Relaxed structures from a DFT study of an adlayer of EtCp on Ni/Si-terminated NiSi(010) (axes b < a < c)

They can include metastable forms and reference structures, such as a clean host or a free molecule. Learned potentials proposed many of the starting structures, and made any amorphous part.

A slab (C49H63Ni60Si60), relaxed in rev-vdW-DF2 with the first 48 atoms held:
232
Lattice="15.2252 0 0 -4.7476 11.3801 0 0 0 27.5" pbc="T T F"
Ni 6.304 1.151 6
Ni 13.917 1.151 6
Ni 0.941 2.584 6
Ni 8.554 2.584 6
Si 3.21 2.788 6
Si 10.822 2.788 6
Si -1.292 3.429 6
Si 6.32 3.429 6
Ni 2.184 4.944 6
Ni 9.797 4.944 6
Ni 4.434 6.378 6
Ni 12.046 6.378 6
Si -0.91 6.582 6
Si 6.702 6.582 6
Si 2.2 7.222 6
Si 9.813 7.222 6
Ni -1.936 8.738 6
Ni 5.677 8.738 6
Ni 0.314 10.171 6
Ni 7.926 10.171 6
Si 2.582 10.375 6
Si 10.195 10.375 6
Si -1.92 11.015 6
Si 5.693 11.015 6
Si 4.785 0.365 7.682
Si 12.397 0.365 7.682
Si 0.283 1.005 7.682
Si 7.895 1.005 7.682
Ni 2.552 1.209 7.682
Ni 10.164 1.209 7.682
Ni 4.801 2.643 7.682
Ni 12.414 2.643 7.682
Si 0.665 4.158 7.682
Si 8.277 4.158 7.682
Si 3.775 4.798 7.682
Si 11.388 4.798 7.682
Ni -1.569 5.003 7.682
Ni 6.044 5.003 7.682
Ni 0.681 6.436 7.682
Ni 8.294 6.436 7.682
Si 4.157 7.952 7.682
Si 11.77 7.952 7.682
Si -0.345 8.592 7.682
Si 7.268 8.592 7.682
Ni 1.924 8.796 7.682
Ni 9.537 8.796 7.682
Ni -3.439 10.229 7.682
Ni 4.174 10.229 7.682
Ni 6.271 1.144 9.335
Si 10.782 2.818 9.328
Si -1.28 3.398 9.314
Si -0.929 6.612 9.338
Si 2.213 7.209 9.325
Ni 0.292 10.154 9.323
Si 2.548 10.371 9.318
Si 5.733 10.983 9.29
Ni 13.936 1.121 9.373
Ni 0.946 2.555 9.399
Ni 8.521 2.583 9.383
Si 3.223 2.74 9.387
Si 6.295 3.417 9.35
Ni 2.187 4.922 9.362
Ni 9.771 4.982 9.359
Ni 4.439 6.355 9.366
Ni 12.024 6.405 9.368
Si 6.725 6.55 9.381
Si 9.8 7.269 9.403
Ni -1.958 8.736 9.445
Ni 5.696 8.708 9.358
Ni 7.961 10.151 9.374
Si 10.243 10.319 9.422
Si -1.958 10.999 9.378
Ni 4.203 10.237 10.913
Si 4.796 0.326 11.038
Si 12.3 0.423 10.952
Si 7.875 0.946 10.974
Ni 10.14 1.168 10.962
Ni 12.388 2.704 10.969
Si 0.575 4.216 10.979
Si 8.221 4.197 11.025
Si 3.816 4.737 10.996
Si 11.393 4.818 10.994
Ni -1.582 5.009 10.961
Ni 0.709 6.481 10.986
Si 4.105 7.97 10.976
Si 7.343 8.574 11.008
Ni 1.96 8.788 11.04
Si 0.308 0.934 11.052
Ni 2.589 1.143 11.104
Ni 4.824 2.622 11.101
Ni 6.061 4.961 11.06
Ni 8.322 6.459 11.12
Si -0.262 8.678 11.066
Si 11.732 7.93 11.153
Ni 9.602 8.78 11.215
Ni -3.459 10.245 11.229
Ni 13.791 1.194 12.398
Ni 8.536 2.522 12.416
Ni 0.844 2.598 12.443
Ni 2.125 4.889 12.448
Ni 4.38 6.347 12.426
Ni 5.633 8.734 12.428
Ni 7.832 10.214 12.435
Si 10.75 2.8 12.51
Ni 9.776 4.827 12.524
Si -0.955 6.676 12.472
Ni -1.892 8.706 12.536
Ni 6.345 1.052 12.601
Si 3.083 2.872 12.561
Ni 12.029 6.261 12.633
Si 6.575 6.694 12.556
Si 2.714 10.402 12.57
Si -1.312 3.442 12.663
Si 2.246 7.127 12.689
Ni 0.465 10.191 12.713
Si 5.694 10.99 12.699
Si 6.428 3.338 12.763
Si 9.853 7.063 12.838
Si 10.02 10.575 12.829
Si -1.745 10.942 12.766
H 5.606 1.159 14.227
C 5.043 0.171 14.311
H 1.292 1.359 14.313
H 1.057 8.316 14.442
H 9.111 8.671 14.375
H 10.816 1.137 14.527
C 13.494 3.941 14.517
H 4.067 4.753 14.529
H 6.742 5.018 14.523
C 1.857 7.559 14.541
C 10.292 0.156 14.562
C 3.561 0.278 14.568
C 6.235 4.039 14.607
H -2.495 6.112 14.584
H 3.187 1.301 14.698
C 9.487 7.67 14.668
H 3.745 8.841 14.702
H -3.774 10.087 14.734
C 10.605 10.8 14.7
H 8.159 0.928 14.8
C 12.521 5.046 14.756
H -0.713 4.178 14.884
C 0.639 0.797 14.982
C 4.805 4.092 14.986
C 3.139 8.037 15.116
C 8.951 0.289 15.188
H 11.668 8.117 15.192
C 0.784 10.543 15.172
H 13.335 1.803 15.301
C 12.892 2.795 15.251
H 7.42 6.924 15.285
H 1.835 10.303 15.315
H 7.303 10.315 15.328
H 0.512 5.913 15.365
C 1.467 6.436 15.432
C 11.492 4.572 15.525
C 10.698 7.751 15.53
C 6.265 10.606 15.471
H 7.91 2.926 15.65
C 6.841 3.128 15.604
C 8.466 7.053 15.566
C -1.427 10.733 15.69
H 10.623 5.137 15.849
C 11.736 3.194 15.869
C 9.729 10.54 15.895
C 4.601 3.222 16.023
C -0.277 10.055 16.012
H 9.178 9.627 16.092
C 0.23 1.217 16.209
C 3.462 7.255 16.183
H -2.392 10.618 16.182
H 1.265 3.079 16.284
C 4.18 10.931 16.338
C 5.864 2.635 16.432
C 2.394 6.303 16.43
H -1.389 7.493 16.354
H 3.644 3 16.495
C 5.468 10.283 16.532
H 9.845 2.556 16.624
C 14.579 0.195 16.764
H 11.151 1.378 16.84
C 9.007 6.843 16.803
H 4.378 7.322 16.766
C 10.404 7.266 16.763
C 0.66 2.439 16.95
C 10.915 2.452 16.872
H 0.859 8.505 16.938
H 3.338 10.834 17.025
H 6.764 5.108 17.147
C -0.078 9.055 17.115
H 6.024 0.658 17.236
H -0.225 3.034 17.248
C -1.236 8.07 17.279
H 6.289 6.776 17.527
H -2.176 8.592 17.512
C 6.008 1.703 17.6
H 11.097 7.177 17.601
H 6.777 8.95 17.561
H 14.085 0.256 17.736
H 3.139 4.757 17.71
H 1.37 4.895 17.653
C 2.303 5.477 17.673
C 5.875 9.547 17.771
H 2.361 1.483 17.931
H 8.169 1.845 17.871
C 6.883 5.921 17.876
C 8.349 6.306 18.041
H -1.036 7.356 18.093
H 5.08 8.847 18.078
H 0.071 9.606 18.064
H 5.1 1.778 18.223
C 1.46 2.053 18.206
C 11.156 2.99 18.29
H 10.943 4.068 18.351
H 8.926 5.43 18.395
C 7.248 1.965 18.458
H 12.207 2.843 18.587
H 6.983 11.188 18.695
H 1.771 2.938 18.779
H 6.454 5.581 18.831
H 8.456 7.059 18.846
H 0.858 1.416 18.87
H 7.236 2.988 18.864
C 2.341 6.335 18.947
C 6.155 10.506 18.94
H 10.517 2.473 19.021
H 3.279 6.907 19.014
H 1.509 7.054 18.965
H 5.271 11.123 19.166
H 7.297 1.261 19.303
H 2.268 5.704 19.846
H 6.424 9.95 19.85

A slab (C49H63Ni60Si60), relaxed in rev-vdW-DF2 with the first 48 atoms held:
232
Lattice="15.2252 0 0 -4.7476 11.3801 0 0 0 27.5" pbc="T T F"
Ni 6.304 1.151 6
Ni 13.917 1.151 6
Ni 0.941 2.584 6
Ni 8.554 2.584 6
Si 3.21 2.788 6
Si 10.822 2.788 6
Si -1.292 3.429 6
Si 6.32 3.429 6
Ni 2.184 4.944 6
Ni 9.797 4.944 6
Ni 4.434 6.378 6
Ni 12.046 6.378 6
Si -0.91 6.582 6
Si 6.702 6.582 6
Si 2.2 7.222 6
Si 9.813 7.222 6
Ni -1.936 8.738 6
Ni 5.677 8.738 6
Ni 0.314 10.171 6
Ni 7.926 10.171 6
Si 2.582 10.375 6
Si 10.195 10.375 6
Si -1.92 11.015 6
Si 5.693 11.015 6
Si 4.785 0.365 7.682
Si 12.397 0.365 7.682
Si 0.283 1.005 7.682
Si 7.895 1.005 7.682
Ni 2.552 1.209 7.682
Ni 10.164 1.209 7.682
Ni 4.801 2.643 7.682
Ni 12.414 2.643 7.682
Si 0.665 4.158 7.682
Si 8.277 4.158 7.682
Si 3.775 4.798 7.682
Si 11.388 4.798 7.682
Ni -1.569 5.003 7.682
Ni 6.044 5.003 7.682
Ni 0.681 6.436 7.682
Ni 8.294 6.436 7.682
Si 4.157 7.952 7.682
Si 11.77 7.952 7.682
Si -0.345 8.592 7.682
Si 7.268 8.592 7.682
Ni 1.924 8.796 7.682
Ni 9.537 8.796 7.682
Ni -3.439 10.229 7.682
Ni 4.174 10.229 7.682
Si 10.792 2.834 9.313
Si 6.269 3.395 9.346
Ni 2.174 4.943 9.335
Ni 5.668 8.715 9.323
Ni 0.298 10.148 9.34
Si 2.559 10.352 9.336
Si 5.726 10.98 9.276
Ni 6.271 1.118 9.358
Ni 13.933 1.153 9.36
Ni 0.941 2.578 9.393
Ni 8.516 2.575 9.37
Si 3.21 2.749 9.38
Si -1.265 3.452 9.363
Ni 9.783 4.972 9.363
Ni 4.406 6.359 9.4
Ni 12.054 6.403 9.376
Si -0.902 6.577 9.378
Si 6.68 6.554 9.356
Si 2.206 7.233 9.368
Si 9.805 7.266 9.384
Ni -1.923 8.734 9.419
Ni 7.952 10.146 9.363
Si 10.229 10.347 9.405
Si -1.965 10.999 9.383
Si 12.329 0.424 10.92
Ni 10.161 1.207 10.894
Si 4.745 0.317 11.03
Si 7.918 0.898 10.975
Si 0.29 0.966 11.045
Ni 12.417 2.681 10.977
Si 8.147 4.202 10.966
Si 11.475 4.787 10.967
Ni 5.982 4.937 11.045
Ni 0.709 6.457 11.048
Ni 8.293 6.477 11.028
Si 11.718 8.014 11.037
Si 7.294 8.563 10.996
Ni 4.222 10.213 10.961
Ni 2.566 1.162 11.108
Ni 4.772 2.623 11.101
Si 0.697 4.197 11.061
Si 3.705 4.739 11.055
Ni -1.49 4.998 11.119
Si 4.194 7.983 11.06
Si -0.249 8.609 11.094
Ni 1.992 8.802 11.093
Ni 9.58 8.802 11.175
Ni -3.483 10.293 11.208
Ni 8.56 2.541 12.349
Ni 9.744 4.89 12.32
Ni 13.796 1.103 12.44
Ni 7.878 10.203 12.389
Ni 6.331 1.044 12.482
Ni 0.831 2.542 12.527
Ni 4.376 6.33 12.473
Ni 12.061 6.369 12.455
Si 6.588 6.627 12.501
Ni -1.949 8.719 12.461
Si 5.761 11.011 12.492
Si 3.08 2.845 12.622
Si 10.768 2.887 12.553
Si -1.321 3.324 12.684
Si 6.416 3.296 12.699
Ni 2.128 4.848 12.744
Si -0.908 6.699 12.73
Si 9.888 7.08 12.723
Si 2.251 7.162 12.68
Ni 5.749 8.689 12.676
Ni 0.459 10.176 12.691
Si 2.755 10.403 12.733
Si -1.766 10.931 12.755
Si 10.045 10.516 12.885
H 5.502 1.04 14.18
C 4.952 0.072 14.319
H 11.224 4.709 14.34
C 5.233 10.937 14.285
C 1.496 7.063 14.411
H 1.232 1.251 14.476
C 13.076 3.419 14.464
C 11.616 3.697 14.482
H 7.276 4.549 14.515
C -0.032 7.023 14.5
H 9.028 8.441 14.51
C 3.741 10.648 14.499
C 3.477 0.164 14.596
C 6.415 3.86 14.582
H 4.729 5.365 14.611
C 9.49 7.447 14.614
C 5.907 9.589 14.581
C 1.865 5.603 14.69
H -0.489 7.992 14.749
H -3.704 9.932 14.678
H 3.123 1.187 14.782
H 6.976 9.602 14.833
C 10.652 10.624 14.771
H 7.953 0.15 14.886
H 10.322 0.371 14.939
H -1.54 4.226 14.9
H 2.878 5.389 15.035
H 7.56 6.335 14.992
C 5.166 4.473 15.067
C 0.74 0.568 15.171
H 1.899 7.742 15.184
H 11.645 7.947 15.203
C 0.712 10.439 15.151
C 13.193 2.184 15.253
C 8.596 6.476 15.29
H 1.753 10.234 15.302
H 14.132 1.665 15.407
C 11.019 2.783 15.379
C 10.74 7.381 15.416
C 4.987 8.871 15.445
C 3.771 9.488 15.422
H 7.523 2.089 15.485
C 6.652 2.743 15.533
C 0.781 5.085 15.493
C -0.282 5.952 15.498
H 9.96 2.794 15.639
C -1.481 10.591 15.716
H -2.392 5.764 15.754
C 11.985 1.861 15.856
H 5.987 7.031 15.926
H 2.94 9.133 16.033
C -0.31 9.961 16.04
C 9.947 10.2 16.035
C 4.699 3.764 16.134
H 0.835 4.156 16.057
H 9.397 9.279 16.185
H -2.421 10.463 16.245
C 9.244 5.885 16.342
C 5.631 2.688 16.442
C -1.493 5.947 16.366
C 10.571 6.465 16.41
C 5.338 7.778 16.402
C 0.576 0.783 16.507
H 7.094 11.181 16.464
H 1.844 2.477 16.714
H 8.428 3.938 16.704
H 3.783 3.966 16.694
H -1.641 6.977 16.734
H 4.42 7.249 16.712
C 11.761 0.807 16.907
H 0.228 8.064 16.907
H 9.573 0.79 16.993
C 10.251 11.07 17.032
H 7.088 0.356 17.168
H -1.444 3.933 17.215
H 11.301 6.181 17.164
C -0.025 9.089 17.23
H 4.65 1.006 17.308
C 1.109 1.92 17.32
C 8.78 4.807 17.283
H 7.013 8.803 17.37
C -1.448 4.981 17.547
H 12.597 0.866 17.623
C 5.441 1.73 17.579
H 0.291 2.626 17.557
C 6.038 8.366 17.639
C 10.437 0.947 17.656
H 6.742 5.461 17.677
H 0.899 9.468 17.706
H -2.105 8.743 17.835
H 9.651 4.463 17.868
C 6.702 0.975 17.992
H 10.337 1.947 18.108
H 5.421 9.16 18.085
H 9.946 10.959 18.073
H 12.9 5.111 18.199
H -0.547 5.151 18.158
C 7.653 5.211 18.237
H 7.501 1.671 18.289
C -1.144 9.057 18.271
H 2.59 0.782 18.447
H 5.043 2.29 18.445
H 6.213 7.596 18.4
H 10.367 0.203 18.462
C 1.762 1.479 18.635
H -1.299 10.052 18.715
H 6.501 0.307 18.843
H 7.941 6.081 18.846
H 7.408 4.381 18.917
H -0.9 8.358 19.085
H 2.163 2.345 19.181
H 1.039 0.974 19.293

A slab (C49H63Ni60Si60), relaxed in rev-vdW-DF2 with the first 48 atoms held:
232
Lattice="15.2252 0 0 -4.7476 11.3801 0 0 0 27.5" pbc="T T F"
Ni 6.304 1.151 6
Ni 13.917 1.151 6
Ni 0.941 2.584 6
Ni 8.554 2.584 6
Si 3.21 2.788 6
Si 10.822 2.788 6
Si -1.292 3.429 6
Si 6.32 3.429 6
Ni 2.184 4.944 6
Ni 9.797 4.944 6
Ni 4.434 6.378 6
Ni 12.046 6.378 6
Si -0.91 6.582 6
Si 6.702 6.582 6
Si 2.2 7.222 6
Si 9.813 7.222 6
Ni -1.936 8.738 6
Ni 5.677 8.738 6
Ni 0.314 10.171 6
Ni 7.926 10.171 6
Si 2.582 10.375 6
Si 10.195 10.375 6
Si -1.92 11.015 6
Si 5.693 11.015 6
Si 4.785 0.365 7.682
Si 12.397 0.365 7.682
Si 0.283 1.005 7.682
Si 7.895 1.005 7.682
Ni 2.552 1.209 7.682
Ni 10.164 1.209 7.682
Ni 4.801 2.643 7.682
Ni 12.414 2.643 7.682
Si 0.665 4.158 7.682
Si 8.277 4.158 7.682
Si 3.775 4.798 7.682
Si 11.388 4.798 7.682
Ni -1.569 5.003 7.682
Ni 6.044 5.003 7.682
Ni 0.681 6.436 7.682
Ni 8.294 6.436 7.682
Si 4.157 7.952 7.682
Si 11.77 7.952 7.682
Si -0.345 8.592 7.682
Si 7.268 8.592 7.682
Ni 1.924 8.796 7.682
Ni 9.537 8.796 7.682
Ni -3.439 10.229 7.682
Ni 4.174 10.229 7.682
Ni 6.275 1.138 9.342
Si 10.787 2.806 9.33
Si -1.285 3.398 9.317
Si 6.3 3.409 9.346
Si -0.923 6.611 9.348
Si 2.2 7.21 9.335
Ni 0.295 10.151 9.327
Si 2.552 10.369 9.327
Si 5.724 10.994 9.304
Ni 13.929 1.121 9.371
Ni 0.95 2.557 9.395
Ni 8.527 2.578 9.375
Si 3.23 2.737 9.39
Ni 2.187 4.924 9.358
Ni 9.771 4.977 9.353
Ni 4.438 6.359 9.363
Ni 12.025 6.407 9.384
Si 6.722 6.552 9.377
Si 9.8 7.269 9.397
Ni -1.953 8.742 9.43
Ni 5.695 8.714 9.363
Ni 7.954 10.155 9.371
Si 10.237 10.32 9.417
Si -1.949 10.999 9.372
Ni 4.202 10.241 10.934
Si 12.299 0.417 10.963
Si 0.313 0.93 11.032
Si 7.888 0.96 10.984
Ni 10.149 1.181 10.991
Ni 12.385 2.697 10.983
Si 0.568 4.225 10.968
Si 8.227 4.181 11.022
Si 3.828 4.726 10.975
Si 11.384 4.787 10.98
Ni -1.588 5.006 10.966
Ni 0.695 6.489 11.018
Si 4.1 7.978 10.972
Si 7.347 8.575 11.006
Ni 1.949 8.787 11.05
Si 4.801 0.312 11.05
Ni 2.599 1.14 11.091
Ni 4.838 2.612 11.114
Ni 6.072 4.95 11.051
Ni 8.328 6.452 11.097
Si 11.726 7.969 11.114
Si -0.277 8.672 11.076
Ni 9.598 8.789 11.21
Ni -3.459 10.255 11.226
Ni 13.811 1.193 12.382
Ni 8.545 2.53 12.445
Ni 0.878 2.591 12.396
Ni 2.135 4.888 12.414
Ni 4.4 6.343 12.397
Ni 5.64 8.723 12.431
Ni 7.827 10.209 12.447
Ni 9.777 4.828 12.514
Ni 12.006 6.288 12.53
Si -0.997 6.658 12.499
Si 6.595 6.683 12.531
Ni -1.915 8.7 12.546
Ni 6.351 1.046 12.595
Si 10.775 2.825 12.578
Si 3.1 2.876 12.556
Si 2.692 10.401 12.572
Si -1.277 3.446 12.657
Si 2.277 7.123 12.684
Ni 0.446 10.169 12.746
Si 5.685 10.986 12.72
Si 6.426 3.333 12.776
Si 9.846 7.051 12.83
Si 10.018 10.576 12.837
Si -1.765 10.944 12.761
H 5.564 1.063 14.275
H 4.277 5.296 14.286
C 4.967 0.111 14.351
H 1.213 1.368 14.388
H 1.001 8.143 14.432
H 9.196 8.673 14.374
H 10.766 1.193 14.512
C 1.891 7.489 14.544
C 3.485 0.247 14.58
C 10.301 0.183 14.576
C -1.449 3.734 14.577
C 6.157 4.025 14.61
C 9.454 7.631 14.649
H 3.127 1.272 14.736
H 6.914 4.834 14.65
H -3.798 10.058 14.746
C 10.577 10.769 14.726
H -0.395 3.503 14.83
C 4.756 4.454 14.798
H 3.56 9.034 14.795
H 8.151 0.862 14.902
C 0.567 0.777 15.04
H 12.932 1.647 14.969
H -1.368 5.965 15.105
C 0.663 10.411 15.142
C 12.874 2.714 15.188
H 7.291 7.105 15.16
C 3.039 8.165 15.196
C 8.99 0.276 15.272
C -1.848 4.999 15.253
H 0.789 5.629 15.304
H 11.64 7.86 15.271
H 1.707 10.162 15.326
H 7.401 10.439 15.27
C 1.607 6.334 15.446
C 8.33 7.124 15.492
C 6.36 10.689 15.463
C 6.339 2.971 15.645
C 10.624 7.594 15.567
C 4.168 3.664 15.743
C -1.547 10.656 15.655
H 7.284 2.474 15.841
H 9.365 3.172 15.754
C -0.435 9.908 15.939
C 9.692 10.466 15.903
C 12.086 3.307 16.134
H 3.126 3.719 16.051
H 9.173 9.533 16.086
C 12.411 4.722 16.168
H -2.509 10.567 16.154
C 0.106 1.175 16.259
C 5.158 2.767 16.308
C 3.352 7.506 16.342
H 1.155 3.02 16.433
H -0.199 7.847 16.445
C 4.318 10.953 16.44
C 2.44 6.391 16.53
C 5.639 10.356 16.573
C 14.478 0.119 16.779
C 9.678 3.296 16.803
H 11.95 5.438 16.84
C 8.783 6.882 16.759
C 10.212 7.166 16.788
H 11.03 1.591 16.85
C 0.452 2.41 17.026
C 11.062 2.677 17.02
H 9.688 4.376 17.008
H 4.159 7.766 17.024
C -0.314 8.819 16.959
H 6.029 6.65 17.084
H 6.457 0.426 17.208
H 4.06 1.156 17.172
H -0.452 3.028 17.181
H 6.641 4.988 17.167
H 3.523 10.841 17.178
H -2.434 8.562 17.412
C 4.86 1.862 17.463
H 8.924 2.825 17.45
H 0.637 8.953 17.506
H 7.111 9.173 17.555
H 13.957 0.152 17.737
H 1.67 4.76 17.666
C 6.606 5.948 17.703
H 10.831 7.064 17.681
C 2.399 5.574 17.783
C 6.149 9.653 17.793
C -1.484 8.744 17.937
C 6.053 1.078 17.993
H 3.385 5.103 17.952
C 8.01 6.473 17.979
H 11.361 2.822 18.076
H 5.459 8.847 18.098
H 1.972 1.455 18.274
H 6.861 1.748 18.327
H 4.422 2.477 18.272
C 1.067 2.07 18.392
H 8.591 5.71 18.529
H -1.595 9.682 18.504
H 6.051 5.79 18.641
H 11.784 0.032 18.738
H 7.963 7.339 18.666
H -1.338 7.926 18.657
H 5.762 0.443 18.843
H 1.338 2.979 18.948
H 1.026 6.844 18.913
H 0.357 1.501 19.01
C 2.033 6.412 19.016
C 6.321 10.613 18.981
H 2.741 7.243 19.158
H 5.366 11.093 19.243
H 2.049 5.797 19.928
H 6.687 10.078 19.87

A slab (C56H72Ni60Si60), relaxed in rev-vdW-DF2 with the first 48 atoms held:
248
Lattice="15.2252 0 0 -4.7476 11.3801 0 0 0 27.5" pbc="T T F"
Ni 6.304 1.151 6
Ni 13.917 1.151 6
Ni 0.941 2.584 6
Ni 8.554 2.584 6
Si 3.21 2.788 6
Si 10.822 2.788 6
Si -1.292 3.429 6
Si 6.32 3.429 6
Ni 2.184 4.944 6
Ni 9.797 4.944 6
Ni 4.434 6.378 6
Ni 12.046 6.378 6
Si -0.91 6.582 6
Si 6.702 6.582 6
Si 2.2 7.222 6
Si 9.813 7.222 6
Ni -1.936 8.738 6
Ni 5.677 8.738 6
Ni 0.314 10.171 6
Ni 7.926 10.171 6
Si 2.582 10.375 6
Si 10.195 10.375 6
Si -1.92 11.015 6
Si 5.693 11.015 6
Si 4.785 0.365 7.682
Si 12.397 0.365 7.682
Si 0.283 1.005 7.682
Si 7.895 1.005 7.682
Ni 2.552 1.209 7.682
Ni 10.164 1.209 7.682
Ni 4.801 2.643 7.682
Ni 12.414 2.643 7.682
Si 0.665 4.158 7.682
Si 8.277 4.158 7.682
Si 3.775 4.798 7.682
Si 11.388 4.798 7.682
Ni -1.569 5.003 7.682
Ni 6.044 5.003 7.682
Ni 0.681 6.436 7.682
Ni 8.294 6.436 7.682
Si 4.157 7.952 7.682
Si 11.77 7.952 7.682
Si -0.345 8.592 7.682
Si 7.268 8.592 7.682
Ni 1.924 8.796 7.682
Ni 9.537 8.796 7.682
Ni -3.439 10.229 7.682
Ni 4.174 10.229 7.682
Ni 0.944 2.573 9.35
Si 3.203 2.766 9.338
Si 10.806 2.813 9.331
Si -1.305 3.397 9.318
Si -0.945 6.602 9.332
Ni -1.967 8.755 9.308
Ni 7.944 10.15 9.35
Si 2.524 10.391 9.32
Si 5.714 10.97 9.303
Ni 13.915 1.117 9.371
Ni 6.301 1.179 9.366
Ni 8.544 2.592 9.39
Si 6.378 3.485 9.397
Ni 2.201 4.94 9.366
Ni 9.763 4.929 9.36
Ni 4.441 6.373 9.368
Ni 12.018 6.37 9.382
Si 6.715 6.507 9.406
Si 2.191 7.238 9.359
Si 9.8 7.191 9.354
Ni 5.698 8.695 9.376
Ni 0.287 10.172 9.378
Si 10.232 10.367 9.36
Si -1.93 11.031 9.376
Ni 10.137 1.192 10.93
Ni 4.835 2.678 10.945
Si 0.553 4.228 10.926
Ni 4.123 10.274 10.931
Si 4.78 0.424 11.041
Si 12.304 0.374 11.002
Si 0.351 0.965 10.987
Ni 12.397 2.674 10.997
Si 3.906 4.744 10.987
Ni -1.622 4.987 10.979
Ni 0.668 6.495 10.994
Si 4.055 8.009 10.968
Si -0.39 8.575 11
Si 7.366 8.556 11.038
Ni 9.602 8.807 11.018
Si 7.887 1.04 11.079
Ni 2.609 1.192 11.12
Si 11.336 4.764 11.06
Ni 8.285 6.375 11.121
Si -3.326 8.004 11.079
Ni 1.913 8.786 11.115
Ni -3.406 10.241 11.118
Si 8.443 4.079 11.239
Ni 6.182 4.913 11.276
Ni 2.149 4.912 12.306
Ni 5.639 8.695 12.341
Ni 13.88 1.169 12.361
Ni 0.904 2.612 12.365
Ni 4.371 6.383 12.396
Si 10.002 7.043 12.391
Ni 0.277 10.152 12.424
Ni 12.08 6.326 12.547
Ni 6.251 1.226 12.614
Si 10.835 2.729 12.595
Si 3.139 2.902 12.586
Si -0.941 6.579 12.56
Ni 7.824 10.21 12.598
Si 2.481 10.501 12.609
Si 10.105 10.488 12.625
Si 5.633 10.948 12.583
Si -1.208 3.438 12.655
Si 2.209 7.129 12.746
Si 6.64 6.688 12.786
Ni -1.864 8.666 12.754
Si -1.84 10.95 12.803
Ni 8.625 2.371 12.854
Ni 9.992 4.803 12.929
Si 6.561 3.445 13.012
H 8.634 8.325 14.217
C 4.71 11.195 14.238
C 5.38 2.155 14.253
C 3.891 2.495 14.293
C 8.798 9.394 14.347
C 3.384 10.407 14.318
H -0.244 8.986 14.435
H 9.083 5.181 14.464
H 1.6 5.595 14.493
H 3.501 9.32 14.473
C 10.135 10.034 14.514
H 3.271 1.632 14.567
C -1.223 3.538 14.598
H 5.037 8.326 14.601
H 5.673 1.191 14.729
C 9.077 1.189 14.738
H 13.336 2.659 14.739
C 1.826 6.67 14.677
C -1.253 9.363 14.663
H 11 9.41 14.742
H 0.759 2.41 14.76
H 5.946 5.792 14.759
C 6.607 6.686 14.779
H 4.272 0.028 14.92
C 6.048 3.376 14.915
C 7.85 10.289 14.852
C -1.401 10.821 14.919
C 10.082 5.174 14.988
H 6.825 10.023 15.034
H 5.339 10.762 15.041
H 9.926 1.783 15.078
H 10.524 7.394 15.08
C 0.121 3.202 15.157
H 4.006 6.461 15.174
C 5.833 7.89 15.2
C 3.774 3.555 15.317
H -0.268 7.201 15.256
C 9.865 11.235 15.322
H 7.004 3.179 15.405
H 12.541 5.092 15.361
C 3.057 6.902 15.445
C 13.263 0.002 15.522
C -1.71 4.627 15.474
C 0.784 7.347 15.457
C 2.715 11.067 15.46
C 10.528 6.429 15.579
H -2.273 7.621 15.617
C -2.12 8.698 15.556
H 0.158 0.529 15.679
C 8.037 0.897 15.733
H 2.818 3.877 15.726
C 4.97 4.016 15.741
H 12.091 1.797 15.899
C 7.545 6.494 15.921
H 9.867 3.174 16.003
H 1.909 10.61 16.034
C 10.188 4.204 16.055
H 8.156 5.613 16.08
C -2.267 10.932 16.085
H 2.038 1.65 16.321
C 0.338 3.971 16.258
C 12.528 0.934 16.439
C 6.261 8.314 16.418
C -2.716 9.658 16.409
C -0.812 4.833 16.487
C 2.781 7.726 16.493
C 1.353 8.009 16.518
H 11.651 0.379 16.826
H 5.381 5.893 16.776
C 2.278 0.768 16.933
H 8.053 2.701 16.923
H 1.206 3.928 16.916
C 10.908 6.201 16.885
C 7.327 7.447 16.875
C 7.813 1.635 17.021
C 5.069 4.863 16.988
H 5.867 9.171 16.97
H 4.397 1.279 17.127
H 0.371 9.834 17.07
C 10.683 4.811 17.197
H 3.512 8.107 17.206
H -3.42 9.434 17.213
H 6.753 1.567 17.318
H 14.21 2.055 17.259
H 4.043 4.945 17.383
H -1.095 6.755 17.381
C 0.664 8.875 17.54
H 9.479 9.032 17.504
H 1.419 0.607 17.605
C 13.376 1.434 17.61
H 11.302 6.948 17.576
C -0.988 5.707 17.698
C 3.528 1.086 17.773
H 7.036 4.325 17.784
H -0.296 8.421 17.831
H 9.756 1.095 17.865
C 8.691 1.05 18.14
C 5.982 4.324 18.093
H 13.794 0.583 18.17
H -1.949 5.458 18.172
C 8.012 7.578 18.197
H 12.774 2.038 18.301
H 1.101 5.891 18.313
H 8.717 6.744 18.315
C 8.757 8.912 18.326
H 8.061 9.764 18.276
H 3.693 11.376 18.326
H 3.772 0.246 18.441
H 3.364 1.985 18.387
H 10.631 3.074 18.42
H 5.707 3.302 18.392
C 10.899 4.137 18.52
H 2.417 9.7 18.55
C 0.128 5.595 18.735
H 11.972 4.151 18.786
C 1.489 9.162 18.793
H 5.902 4.971 18.981
H 7.271 7.495 19.014
H 8.555 1.611 19.078
H 0.22 4.563 19.111
H 1.77 8.232 19.309
H 9.298 8.977 19.283
H 9.023 4.693 19.491
H 0.92 9.784 19.501
H -0.079 6.245 19.597
C 10.105 4.75 19.681
H 10.364 5.81 19.827
H 10.316 4.221 20.622
